Relaxed surfaces of ThBiAcO6 (Imm2)

Miller indices refer to the conventional cell with roughly a = 4.0 Å, b = 5.6 Å, c = 11.9 Å. A slab's termination, or an adsorbate's site, needn't be the most stable one. Unless it was free, the lattice is the bulk crystal's, which may come from another functional.

A (110) slab (4 Ac, 4 Bi, 24 O and 4 Th atoms), relaxed in r2SCAN with the first 12 atoms held:
36
Lattice="6.8129 0 0 -3.2741 5.9747 0 0 0 28.9273" pbc="T T F"
O 2.393 0.018 12.797
O 2.177 4.03 12.889
O 5.715 1.8 12.969
O 4.656 0.012 14.423
O 1 2.044 14.504
O 4.622 3.782 14.595
Bi 5.67 1.945 15.327
Th 2.308 3.937 15.327
Ac -1.031 5.914 15.327
O 3.556 1.981 16.059
O 6.614 0.019 16.15
O 0.065 3.764 16.231
O -1.161 5.791 7.841
O -0.911 1.969 7.909
Ac 3.56 1.698 8.614
O 1.5 5.507 8.663
Th 0.087 0.127 8.834
Bi -0.203 3.996 8.797
O 4.443 3.952 9.499
O 1.287 1.856 9.8
O 3.755 1.562 11.083
O 0.237 4.196 11.089
O 6.515 0.064 11.204
Th 1.141 1.944 12.047
Ac 4.607 3.909 12.005
Bi 1.266 5.936 12.234
O 5.673 1.936 17.641
O 2.437 4.025 17.656
O -1.071 5.893 17.846
Bi -0.142 3.764 18.425
Th 3.538 5.897 18.513
Ac 3.33 2.027 18.696
O 0.879 2.104 19.299
O -2.009 3.945 19.382
O 1.008 5.506 19.5
O 2.092 5.18 20.29

A (110) slab (4 Ac, 4 Bi, 24 O and 4 Th atoms), relaxed in r2SCAN with the first 18 atoms held:
36
Lattice="6.8129 0 0 -3.2741 5.9747 0 0 0 27.3926" pbc="T T F"
O 6.65 0.08 11.242
O 0.219 4.024 11.162
O 3.46 1.819 11.334
Th 1.145 1.974 12.066
Ac 4.619 3.951 12.066
Bi 1.233 5.957 12.066
O 2.393 0.018 12.797
O 2.177 4.03 12.889
O 5.715 1.8 12.969
O 4.656 0.012 14.423
O 1 2.044 14.504
O 4.622 3.782 14.595
Bi 5.67 1.945 15.327
Th 2.308 3.937 15.327
Ac -1.031 5.914 15.327
O 3.556 1.981 16.059
O 6.614 0.019 16.15
O 0.065 3.764 16.231
O -0.908 5.731 7.927
O -0.783 2.286 8.236
O 1.94 4.028 8.152
Ac 3.403 2.013 8.751
Th -0.019 0.069 8.937
Bi 0.001 4.157 8.939
O -2.234 4.139 9.579
O 1.267 1.655 9.796
O 1.241 5.949 9.787
O 5.681 1.943 17.605
O 2.646 3.983 17.597
O -1.215 5.859 17.814
Bi -0.157 3.891 18.453
Th 3.418 5.872 18.455
Ac 3.358 1.937 18.641
O 0.888 2.252 19.241
O 1.107 5.477 19.157
O -1.974 3.932 19.466

A (013) slab (8 Ac, 8 Bi, 48 O and 8 Th atoms), relaxed in r2SCAN with the first 30 atoms held:
72
Lattice="7.9609 0 0 1.9902 10.3541 0 0 0 28.6853" pbc="T T F"
Bi 3.98 2.49 12.051
Bi 7.961 2.49 12.051
Ac 1.99 5.926 12.074
Ac 5.971 5.926 12.074
Th 3.98 9.393 12.051
Th 7.961 9.393 12.051
O 3.98 0.291 12.717
O 7.961 0.291 12.717
O 1.99 3.471 12.862
O 5.971 3.471 12.862
O 3.98 7.168 13.035
O 7.961 7.168 13.035
O 3.98 2.658 14.343
O 7.961 2.658 14.343
O 3.98 9.273 14.481
O 7.961 9.273 14.481
O 1.99 6.071 14.647
O 5.971 6.071 14.647
Ac 3.98 0.262 15.295
Ac 7.961 0.262 15.295
Th 1.99 3.729 15.273
Th 5.971 3.729 15.273
Bi 3.98 7.18 15.272
Bi 7.961 7.18 15.272
O 3.98 4.981 15.938
O 7.961 4.981 15.938
O 1.99 8.162 16.083
O 5.971 8.162 16.083
O 1.99 1.504 16.257
O 5.971 1.504 16.257
O 8.768 7.187 7.801
O 5.885 10.067 7.827
O 2.083 4.074 7.85
O 4.008 7.399 8.047
O 2.091 10.138 8.046
O 4.353 2.781 8.289
Ac 2.048 1.494 8.448
Ac 6.001 1.091 8.614
O 7.789 2.794 8.719
Th 3.966 4.895 8.666
Th 8.241 5.037 8.741
Bi 2.196 8.245 8.845
Bi 5.785 8.393 9.014
O 6.115 6.253 9.132
O 2.282 6.045 9.643
O 7.724 9.089 9.671
O 4.022 9.398 9.731
O 2.442 1.611 10.871
O 4.065 4.362 10.942
O 7.988 4.867 10.961
O 1.971 8.381 11.036
O 5.658 1.417 11.052
O 5.858 8.249 11.231
O 3.98 7.297 17.476
O 7.962 7.317 17.5
O 3.975 0.296 17.74
O 6.021 3.638 17.743
O 1.909 3.59 17.815
O 7.969 0.535 17.867
Bi 2.134 1.371 18.397
Bi 5.87 1.391 18.387
Th 2.001 8.425 18.44
Th 5.962 8.356 18.436
Ac 3.977 4.945 18.601
Ac 7.959 5.029 18.588
O 3.994 9.581 19.096
O 7.955 9.63 19.105
O 4.024 2.333 19.259
O 5.948 6.307 19.318
O 2.007 6.379 19.305
O 7.542 2.544 19.752
O 0.673 1.948 20.184

A (101) slab (3 Ac, 3 Bi, 18 O and 3 Th atoms), relaxed in r2SCAN with the first 12 atoms held:
27
Lattice="5.69 0 0 -2.845 6.1905 0 0 0 26.5306" pbc="T T F"
Bi 0 2.401 11.092
O -1.436 4.099 11.669
O 1.436 4.099 11.669
Ac 0 6.127 12.358
O 1.268 1.868 13.013
O 4.422 1.868 13.013
Th 2.845 3.611 13.605
O -1.568 5.572 14.271
O 1.568 5.572 14.271
Bi 0 1.121 14.861
O 1.436 2.82 15.438
O 4.254 2.82 15.438
O -2.17 5.996 7.7
O 2.17 5.996 7.7
Ac 2.845 1.246 8.62
O 1.44 3.05 9.279
O 4.25 3.05 9.279
Th 2.845 4.779 9.884
O 1.346 0.546 10.421
O 4.344 0.546 10.421
Ac 0 4.819 16.258
O 1.363 0.55 17.178
O 4.327 0.55 17.178
Th 2.845 2.363 17.259
O -1.54 4.048 18.062
O 1.54 4.048 18.062
Bi 2.845 5.699 18.543

A (103) slab (4 Ac, 4 Bi, 24 O and 4 Th atoms), relaxed in r2SCAN with the first 12 atoms held:
36
Lattice="5.69 0 0 -2.845 8.3672 0 0 0 27.152" pbc="T T F"
Ac 0 2.64 12.217
Bi 2.845 5.409 12.197
Th 0 8.199 12.197
O -1.409 6.666 13.477
O 1.409 6.666 13.477
O 1.568 1.282 13.675
O 4.122 1.282 13.675
O 1.577 4.068 13.672
O 4.113 4.068 13.672
Bi 2.845 2.569 14.986
Th 0 5.358 14.986
Ac 2.845 8.167 15.005
O 2.172 0.84 7.856
O 3.518 0.84 7.856
O 2.147 4.44 7.882
O 3.543 4.44 7.882
Ac 0 5.403 9.266
Th 2.845 2.659 9.448
Bi 2.845 8.209 9.651
O 1.408 3.975 10.566
O 4.282 3.975 10.566
O -1.428 6.885 10.611
O 1.428 6.885 10.611
O 1.443 1.164 10.717
O 4.247 1.164 10.717
O 1.395 3.83 16.297
O 4.295 3.83 16.297
O -1.333 6.693 16.526
O 1.333 6.693 16.526
O 1.516 1.111 16.638
O 4.174 1.111 16.638
Bi 0 8.061 17.552
Th 0 2.629 17.821
Ac 2.845 5.066 17.914
O 1.404 3.586 19.068
O 4.286 3.586 19.068
